Relaxed surfaces of BaNd2CuO5 (P4/mbm)

Miller indices refer to the conventional cell with roughly a = 6.7 Å, c = 5.8 Å. A slab's termination, or an adsorbate's site, needn't be the most stable one. Unless it was free, the lattice is the bulk crystal's, which may come from another functional.

A (111) slab (6 Ba, 6 Cu, 12 Nd and 30 O atoms, net moment 4 μB), relaxed in r2SCAN with the first 21 atoms held:
54
Lattice="8.8931 0 0 3.8129 8.0342 0 0 0 26.5294" pbc="T T F"
O 6.705 5.491 11.265
O 5.296 7.72 11.265
Nd 7.862 7.783 11.582
O 5.995 0.979 12.021
O 3.174 2.007 12.154
Cu 7.62 2.007 12.154
Cu 5.08 6.024 12.154
O 9.527 6.024 12.154
O 9.245 3.034 12.287
Nd 2.298 4.265 12.726
O 4.865 4.328 13.043
O 3.455 6.557 13.043
O 7.836 7.766 13.926
Ba 1.267 0.801 13.995
Nd 4.838 2.186 13.995
Ba 7.62 4.818 13.995
Nd 10.402 7.451 13.995
O 7.405 1.871 14.064
O 2.892 3.08 14.947
O 10.376 5.309 14.947
Nd 4.049 5.372 15.264
Nd 8.041 2.273 7.972
O 9.833 3.406 8.345
O 0.502 0.396 8.556
O 6.926 4.301 8.556
Cu 2.475 4.377 8.605
Cu 4.631 0.116 8.751
O 3.992 5.336 8.77
Nd 5.784 6.469 8.935
O 3.554 1.409 9.255
O 9.15 6.623 9.255
O 7.834 2.142 10.2
Nd 1.547 1.81 10.273
Ba 5.107 3.213 10.337
Nd 8.652 4.638 10.273
Ba 11.445 7.253 10.337
O 2.255 4.238 10.457
O 6.003 6.607 15.581
O 5.704 3.67 15.743
O 12.114 7.596 15.743
Cu 10.194 3.634 15.8
Cu 7.6 7.617 15.868
O 5.431 0.623 16.033
Nd 7.477 1.916 16.62
O 1.123 1.969 16.558
O 8.613 4.187 16.558
Nd 6.566 4.986 17.519
Nd 4.779 7.811 17.519
O 4.251 5.5 17.64
Ba 4.055 2.325 17.697
Ba 10.193 6.684 17.697
O 7.287 7.419 17.81
O 7.914 0.382 18.352
O 6.278 2.968 18.352

A (221) slab (10 Ba, 10 Cu, 20 Nd and 50 O atoms, net moment 6 μB), relaxed in r2SCAN with the first 32 atoms held:
90
Lattice="9.5057 0 0 4.7528 12.5787 0 0 0 26.8012" pbc="T T F"
O 7.129 11.684 11.611
O 3.695 8.584 11.769
O 10.563 8.584 11.769
Nd 7.129 0.621 11.884
O 7.129 5.297 11.852
Ba 4.753 3.596 12.3
Ba 9.506 3.596 12.3
Cu 7.129 9.885 12.3
Cu 11.882 9.885 12.3
O 2.376 1.895 12.749
Nd 11.882 6.57 12.717
O 10.563 11.186 12.832
O 13.201 11.186 12.832
O 7.129 8.085 12.99
Nd 0.738 0.002 13.401
Nd 4.014 0.002 13.401
O 4.753 6.291 13.401
O 9.506 6.291 13.401
O 2.376 4.497 13.811
O 5.811 1.396 13.97
O 8.448 1.396 13.97
Nd 7.129 6.012 14.084
O 7.129 10.688 14.052
Cu 2.376 2.698 14.501
Cu 7.129 2.698 14.501
Ba 4.753 8.987 14.501
Ba 9.506 8.987 14.501
O 11.882 7.286 14.949
Nd 11.882 11.962 14.917
O 5.811 3.999 15.032
O 8.448 3.999 15.032
O 2.376 0.898 15.191
Cu 2.22 0 7.963
O 5.214 12.527 8.027
Ba 9.36 5.258 8.206
O 7.428 3.443 8.438
O 3.876 0.419 8.527
Nd 7.057 8.227 8.467
O 9.467 7.814 8.805
Nd 8.876 1.649 9.054
Nd 5.485 1.964 9.125
O 4.857 8.126 9.052
O 7.218 6.229 9.388
O 11.855 10.06 9.434
O 7.059 0.379 9.526
O 10.606 3.277 9.623
Nd 11.918 7.985 9.596
O 3.684 3.262 9.901
Ba 4.652 10.8 9.99
Ba 9.626 10.94 9.968
Cu 7.132 4.434 10.127
Cu 2.39 4.499 10.152
Nd 2.47 1.234 10.51
O 7.231 9.012 10.501
O 10.57 5.72 10.578
O 3.595 5.744 10.752
O 7.024 2.774 11.002
O 9.524 0.937 11.161
O 4.765 0.957 11.229
Nd 5.447 7.134 11.2
Nd 8.795 7.223 11.245
O 4.697 11.597 15.515
O 9.583 11.635 15.54
Nd 4.028 5.381 15.574
Nd 10.21 5.488 15.595
O 11.833 9.848 15.893
O 8.378 6.84 16.051
O 2.453 3.529 16.307
O 5.867 6.785 16.285
Nd 7.203 11.408 16.508
Ba 9.712 1.756 16.644
Cu 7.162 8.058 16.671
Cu 11.889 8.152 16.703
Ba 4.599 1.689 16.78
O 8.438 9.308 16.961
Nd 7.201 4.602 17.168
O 5.853 9.238 17.19
O 11.857 6.359 17.389
O 11.892 12.226 17.387
O 9.585 4.43 17.677
Nd 10.202 10.615 17.689
Nd 4.188 10.839 17.651
O 4.547 4.808 17.921
O 5.696 12.422 18.018
O 8.757 12.221 18.069
Cu 7.146 1.22 18.208
O 6.853 2.917 18.432
Nd 2.261 4.413 18.355
O 12.249 9.039 18.422
Ba 4.605 7.302 18.644

A (212) slab (10 Ba, 10 Cu, 20 Nd and 50 O atoms, net moment 8 μB), relaxed in r2SCAN with the first 31 atoms held:
90
Lattice="8.8931 0 0 3.8129 14.1452 0 0 0 25.5715" pbc="T T F"
O 3.174 4.334 11.037
Cu 7.62 4.334 11.037
Nd 2.298 6.663 11.002
Ba 5.08 11.406 11.037
Nd 4.049 2.005 11.073
O 5.995 3.307 11.176
O 7.836 10.356 11.248
O 4.865 6.806 11.291
Nd 10.402 10.07 11.397
O 6.705 13.855 11.363
Cu 1.267 0.455 12.083
O 5.714 0.455 12.083
Ba 7.62 7.528 12.083
O 8.535 1.201 12.802
Nd 4.838 4.986 12.768
O 7.405 4.699 12.917
O 10.376 8.25 12.874
O 9.245 11.748 12.989
Ba 1.267 3.649 13.128
O 3.174 10.722 13.128
Cu 7.62 10.722 13.128
Nd 11.191 13.051 13.093
Nd 4.049 8.393 13.164
O 4.023 2.599 13.34
O 5.995 9.695 13.268
O 4.865 13.194 13.382
Nd 6.589 2.312 13.489
O 2.892 6.097 13.455
O 5.714 6.843 14.174
Cu 10.16 6.843 14.174
Ba 7.62 13.916 14.174
O 3.607 3.576 7.842
O 0.907 1.765 8.077
Cu 4.31 2.012 8.21
Ba 2.77 8.959 8.196
O 2.129 6.217 8.672
Nd 8.696 6.366 8.83
Nd 2.077 0.033 8.939
O 5.27 9.675 8.86
O 10.015 10.889 8.944
Nd 7.624 9.908 9.029
Nd 1.644 3.606 9.061
O 7.918 4.167 9.102
Ba 5.128 5.086 9.064
O 7.058 12.092 9.06
Cu 11.379 12.121 9.072
O 3.933 13.169 9.056
O 4.838 0.592 9.19
O 6.777 7.468 9.276
Ba 7.646 1.386 9.551
O 9.495 8.282 9.885
Cu 5.14 8.206 10.008
Nd 8.672 12.831 10.599
O 1.605 1.876 10.742
O 3.416 8.895 10.695
O 11.096 12.344 10.898
O 9.166 5.52 10.96
Nd 4.783 11.381 14.931
O 8.579 7.582 14.995
O 7.32 11.166 15.005
O 6.571 0.633 15.165
Cu 3.819 2.912 15.245
O 5.469 3.918 15.167
O 2.26 1.798 15.284
O 8.262 2.973 15.316
Nd 7.422 5.371 15.259
Ba 10.163 10.027 15.254
Nd 0.204 0.616 15.36
O 10.041 5.416 15.419
O 3.952 8.977 15.361
O 11.64 12.584 15.457
Nd 6.498 8.657 15.638
Ba 3.959 6.128 16.272
O 5.788 13.259 16.294
Cu 10.107 13.288 16.267
O 6.442 6.77 16.844
Nd 1.039 3.654 16.878
O 8.611 14.071 17.029
O 5.302 10.314 17.101
O 9.73 11.768 17.097
Ba 6.385 2.449 17.22
O 3.511 3.141 17.191
Cu 3.798 9.202 17.223
O 8.154 9.348 17.223
Nd 7.447 11.515 17.226
Nd 9.074 7.272 17.383
O 2.37 8.028 17.43
Nd 2.74 0.895 17.457
O 0.503 1.475 17.557
O 8.466 5.026 17.738

A (101) slab with H2O added as an adsorbate (4 Ba, 4 Cu, 2 H, 8 Nd and 21 O atoms, net moment 4 μB), relaxed in r2SCAN with the first 10 atoms held:
39
Lattice="6.7215 0 0 0 8.8931 0 0 0 23.9186" pbc="T T F"
Nd 1.471 0.291 6.833
O 2.158 2.507 6.808
O 0.701 6.965 6.911
Cu 3.145 3.87 7.431
Ba 6.587 3.749 7.543
O 3.346 8.303 7.619
O 6.155 0.993 7.802
O 4.283 5.286 7.831
Nd 5.491 7.439 8.103
Nd 2.128 6.56 8.751
O 2.398 4.015 9.145
O 1.064 8.55 9.322
O 6.709 5.665 9.523
Cu 0.094 1.27 9.61
Ba 3.447 1.264 9.693
O 5.766 2.859 10.021
O 4.387 7.328 10.184
Nd 4.489 4.867 10.35
Nd 1.156 4.044 11.101
O 0.982 1.589 11.308
O 2.395 6.044 11.407
Ba 0.085 7.596 11.739
O 3.358 3.258 11.88
Cu 3.437 7.638 11.856
O 4.243 0.46 12.132
O 5.812 4.875 12.256
Nd 5.523 2.31 12.593
Nd 2.109 1.385 13.334
O 0.93 3.552 13.595
O 2.788 7.874 13.667
O 6.659 0.59 13.769
Ba 3.219 5.091 13.931
Cu 6.517 4.957 13.999
O 4.017 2.357 14.535
O 5.518 6.309 14.624
Nd 4.873 8.459 14.725
H 4.172 2.073 15.461
O 4.323 0.594 16.615
H 4.249 0.608 17.569

A (101) slab with H2O added as an adsorbate (4 Ba, 4 Cu, 2 H, 8 Nd and 21 O atoms, net moment 4 μB), relaxed in r2SCAN with the first 10 atoms held:
39
Lattice="6.7215 0 0 0 8.8931 0 0 0 23.9186" pbc="T T F"
Nd 1.471 0.291 6.833
O 2.158 2.507 6.808
O 0.701 6.965 6.911
Cu 3.145 3.87 7.431
Ba 6.587 3.749 7.543
O 3.346 8.303 7.619
O 6.155 0.993 7.802
O 4.283 5.286 7.831
Nd 5.491 7.439 8.103
Nd 2.128 6.56 8.751
O 2.374 4.027 9.137
O 1.091 8.571 9.322
Cu 0.087 1.277 9.61
O 6.702 5.687 9.555
Ba 3.463 1.238 9.716
O 5.757 2.875 9.976
O 4.326 7.309 10.148
Nd 4.48 4.847 10.334
Nd 1.124 4.047 11.092
O 0.907 1.585 11.337
O 2.429 5.989 11.459
O 3.333 3.167 11.839
Cu 3.447 7.595 11.83
Ba 0.104 7.659 11.803
O 4.467 0.282 12.189
O 5.736 4.793 12.283
Nd 5.485 2.324 12.675
Nd 2.083 1.521 13.357
O 0.995 3.681 13.621
O 2.612 8 13.557
Cu 6.587 5.102 13.927
O 6.683 0.703 13.963
Ba 3.325 5.025 13.969
O 5.62 6.544 14.373
O 4.025 2.021 14.513
Nd 4.788 8.653 14.644
H 2.477 7.559 14.786
O 2.764 7.22 15.815
H 2.02 7.376 16.399

A (101) slab with H2O added as an adsorbate (4 Ba, 4 Cu, 2 H, 8 Nd and 21 O atoms, net moment 4 μB), relaxed in r2SCAN with the first 10 atoms held:
39
Lattice="6.7215 0 0 0 8.8931 0 0 0 23.9186" pbc="T T F"
Nd 1.471 0.291 6.833
O 2.158 2.507 6.808
O 0.701 6.965 6.911
Cu 3.145 3.87 7.431
Ba 6.587 3.749 7.543
O 3.346 8.303 7.619
O 6.155 0.993 7.802
O 4.283 5.286 7.831
Nd 5.491 7.439 8.103
Nd 2.128 6.56 8.751
O 2.394 4.015 9.143
O 1.063 8.55 9.322
O 6.707 5.664 9.521
Cu 0.092 1.27 9.611
Ba 3.444 1.265 9.693
O 5.763 2.857 10.023
O 4.388 7.329 10.186
Nd 4.488 4.867 10.348
Nd 1.153 4.042 11.1
O 0.978 1.587 11.311
O 2.392 6.043 11.402
Ba 0.085 7.592 11.737
O 3.355 3.261 11.879
Cu 3.433 7.636 11.854
O 4.235 0.458 12.138
O 5.812 4.881 12.253
Nd 5.518 2.308 12.596
Nd 2.101 1.382 13.337
O 0.924 3.552 13.597
O 2.775 7.87 13.662
O 6.651 0.589 13.771
Ba 3.211 5.087 13.932
Cu 6.51 4.955 13.999
O 4.01 2.366 14.532
O 5.507 6.303 14.629
Nd 4.861 8.449 14.714
H 4.138 2.081 15.461
O 4.257 0.588 16.587
H 4.133 0.587 17.535

A (101) slab with H2O added as an adsorbate (4 Ba, 4 Cu, 2 H, 8 Nd and 21 O atoms, net moment 4 μB), relaxed in r2SCAN with the first 10 atoms held:
39
Lattice="6.7215 0 0 0 8.8931 0 0 0 23.9186" pbc="T T F"
Nd 1.471 0.291 6.833
O 2.158 2.507 6.808
O 0.701 6.965 6.911
Cu 3.145 3.87 7.431
Ba 6.587 3.749 7.543
O 3.346 8.303 7.619
O 6.155 0.993 7.802
O 4.283 5.286 7.831
Nd 5.491 7.439 8.103
Nd 2.128 6.56 8.751
O 2.371 4.035 9.136
O 1.075 8.561 9.31
Cu 0.095 1.282 9.6
O 6.693 5.705 9.555
Ba 3.454 1.258 9.715
O 5.765 2.876 9.995
O 4.35 7.335 10.185
Nd 4.487 4.852 10.368
Nd 1.132 4.071 11.106
O 0.955 1.576 11.292
O 2.402 6.034 11.443
Ba 0.032 7.639 11.724
O 3.367 3.171 11.821
Cu 3.426 7.58 11.854
O 4.371 0.293 12.259
O 5.761 4.829 12.305
Nd 5.542 2.367 12.656
Nd 2.138 1.546 13.309
O 0.968 3.566 13.522
O 2.641 7.991 13.703
O 0.003 0.633 13.871
Cu 6.714 5.195 13.95
Ba 3.408 4.879 14.088
H 2.04 7.378 14.185
O 4.073 2.093 14.506
O 5.457 6.549 14.451
Nd 4.869 8.699 14.642
O 1.333 5.997 15.133
H 0.717 6.546 15.628

A (101) slab with NH3 added as an adsorbate (4 Ba, 4 Cu, 3 H, 1 N, 8 Nd and 20 O atoms, net moment 4 μB), relaxed in r2SCAN with the first 10 atoms held:
40
Lattice="6.7215 0 0 0 8.8931 0 0 0 23.9186" pbc="T T F"
Nd 1.471 0.291 6.833
O 2.158 2.507 6.808
O 0.701 6.965 6.911
Cu 3.145 3.87 7.431
Ba 6.587 3.749 7.543
O 3.346 8.303 7.619
O 6.155 0.993 7.802
O 4.283 5.286 7.831
Nd 5.491 7.439 8.103
Nd 2.128 6.56 8.751
O 2.39 4.026 9.147
O 1.066 8.553 9.322
O 6.705 5.677 9.543
Cu 0.095 1.282 9.609
Ba 3.467 1.261 9.698
O 5.769 2.88 9.998
O 4.356 7.306 10.165
Nd 4.485 4.854 10.343
Nd 1.128 4.037 11.101
O 0.971 1.593 11.302
O 2.396 6.032 11.439
Ba 0.088 7.633 11.726
Cu 3.452 7.624 11.848
O 3.347 3.236 11.875
O 4.35 0.399 12.104
O 5.77 4.864 12.29
Nd 5.497 2.325 12.687
Nd 2.155 1.422 13.318
O 0.944 3.597 13.629
O 2.822 7.898 13.677
O 6.697 0.581 13.825
Ba 3.246 5.107 13.892
Cu 6.527 5.008 14.01
O 4.049 2.03 14.533
O 5.527 6.37 14.628
Nd 4.863 8.559 14.676
H 4.413 1.68 16.294
N 4.702 0.957 16.989
H 5.553 1.27 17.44
H 3.991 0.892 17.707

A (101) slab with NH3 added as an adsorbate (4 Ba, 4 Cu, 3 H, 1 N, 8 Nd and 20 O atoms, net moment 4 μB), relaxed in r2SCAN with the first 10 atoms held:
40
Lattice="6.7215 0 0 0 8.8931 0 0 0 23.9186" pbc="T T F"
Nd 1.471 0.291 6.833
O 2.158 2.507 6.808
O 0.701 6.965 6.911
Cu 3.145 3.87 7.431
Ba 6.587 3.749 7.543
O 3.346 8.303 7.619
O 6.155 0.993 7.802
O 4.283 5.286 7.831
Nd 5.491 7.439 8.103
Nd 2.128 6.56 8.751
O 2.394 4.02 9.143
O 1.061 8.548 9.321
O 6.708 5.667 9.526
Cu 0.093 1.271 9.608
Ba 3.449 1.267 9.684
O 5.765 2.861 10.018
O 4.382 7.323 10.185
Nd 4.489 4.865 10.351
Nd 1.156 4.045 11.103
O 0.98 1.589 11.302
O 2.395 6.045 11.422
Ba 0.079 7.593 11.735
O 3.359 3.257 11.878
Cu 3.439 7.637 11.863
O 4.245 0.459 12.116
O 5.81 4.867 12.258
Nd 5.523 2.305 12.597
Nd 2.119 1.388 13.315
O 0.94 3.548 13.594
O 2.811 7.885 13.691
O 6.668 0.582 13.773
Ba 3.233 5.079 13.943
Cu 6.528 4.951 13.998
O 4.019 2.325 14.533
O 5.532 6.301 14.622
Nd 4.89 8.456 14.724
H 4.153 2.016 15.472
N 4.427 0.673 16.758
H 3.63 0.523 17.369
H 5.162 1.011 17.371

A (101) slab with CO added as an adsorbate (4 Ba, 1 C, 4 Cu, 8 Nd and 21 O atoms, net moment 4 μB), relaxed in r2SCAN with the first 10 atoms held:
38
Lattice="6.7215 0 0 0 8.8931 0 0 0 23.9186" pbc="T T F"
Nd 1.471 0.291 6.833
O 2.158 2.507 6.808
O 0.701 6.965 6.911
Cu 3.145 3.87 7.431
Ba 6.587 3.749 7.543
O 3.346 8.303 7.619
O 6.155 0.993 7.802
O 4.283 5.286 7.831
Nd 5.491 7.439 8.103
Nd 2.128 6.56 8.751
O 2.397 4.019 9.152
O 1.069 8.553 9.322
O 6.707 5.673 9.544
Cu 0.1 1.28 9.611
Ba 3.472 1.251 9.715
O 5.772 2.874 10.007
O 4.347 7.304 10.157
Nd 4.49 4.852 10.344
Nd 1.135 4.036 11.103
O 0.983 1.588 11.302
O 2.408 6.018 11.442
Ba 0.106 7.635 11.74
Cu 3.461 7.607 11.848
O 3.361 3.209 11.883
O 4.428 0.336 12.143
O 5.772 4.868 12.296
Nd 5.506 2.334 12.695
Nd 2.144 1.444 13.339
O 0.948 3.606 13.621
O 2.801 7.902 13.661
O 6.716 0.592 13.835
Ba 3.262 5.116 13.921
Cu 6.542 5.029 14.011
O 4.071 1.944 14.534
O 5.551 6.403 14.617
Nd 4.846 8.611 14.625
C 1.849 6.649 16.35
O 1.557 7.477 17.06

A (101) slab with CO added as an adsorbate (4 Ba, 1 C, 4 Cu, 8 Nd and 21 O atoms, net moment 4 μB), relaxed in r2SCAN with the first 10 atoms held:
38
Lattice="6.7215 0 0 0 8.8931 0 0 0 23.9186" pbc="T T F"
Nd 1.471 0.291 6.833
O 2.158 2.507 6.808
O 0.701 6.965 6.911
Cu 3.145 3.87 7.431
Ba 6.587 3.749 7.543
O 3.346 8.303 7.619
O 6.155 0.993 7.802
O 4.283 5.286 7.831
Nd 5.491 7.439 8.103
Nd 2.128 6.56 8.751
O 2.394 4.021 9.15
O 1.066 8.553 9.321
O 6.705 5.673 9.539
Cu 0.095 1.279 9.609
Ba 3.463 1.258 9.697
O 5.764 2.873 10.004
O 4.353 7.303 10.162
Nd 4.485 4.854 10.343
Nd 1.132 4.041 11.103
O 0.975 1.594 11.3
O 2.397 6.029 11.443
Ba 0.084 7.627 11.736
Cu 3.45 7.623 11.845
O 3.349 3.234 11.891
O 4.362 0.388 12.104
O 5.774 4.86 12.28
Nd 5.498 2.326 12.671
Nd 2.139 1.428 13.323
O 0.942 3.6 13.623
O 2.815 7.908 13.67
O 6.693 0.585 13.812
Ba 3.243 5.123 13.912
Cu 6.527 5.016 13.998
O 4.058 1.995 14.538
O 5.531 6.396 14.577
Nd 4.853 8.587 14.662
C 4.4 1.412 16.763
O 4.188 2.325 17.403

A (001) slab (4 Ba, 4 Cu, 8 Nd and 20 O atoms, net moment 4 μB), relaxed in r2SCAN with the first 14 atoms held:
36
Lattice="6.7215 0 0 0 6.7215 0 0 0 27.4462" pbc="T T F"
O 0 0 12.217
Nd 2.202 1.158 12.217
Nd 5.563 2.202 12.217
O 3.361 3.361 12.217
Nd 1.158 4.519 12.217
Nd 4.519 5.563 12.217
O 4.293 0.932 13.723
O 0.932 2.428 13.723
O 5.789 4.293 13.723
O 2.428 5.789 13.723
Ba 0 0 15.129
Cu 3.361 0 15.129
Cu 0 3.361 15.129
Ba 3.361 3.361 15.129
O 0.746 2.376 8.148
O 2.615 5.737 8.148
Ba 0.289 0.024 9.08
Ba 3.072 3.385 9.08
Cu 6.651 3.268 9.411
Cu 3.431 6.629 9.411
O 4.347 0.987 10.603
O 5.735 4.348 10.603
O 0.939 2.473 10.812
O 2.422 5.834 10.812
O 4.223 1.122 16.442
O 5.86 4.483 16.442
O 0.817 2.368 16.597
O 2.544 5.729 16.597
Nd 2.26 1.009 17.927
Nd 1.101 4.37 17.927
Nd 5.452 1.689 18.328
O 3.177 3.232 18.254
Nd 4.63 5.049 18.328
O 0.183 6.592 18.254
O 3.915 0.26 19.263
O 6.168 3.621 19.263
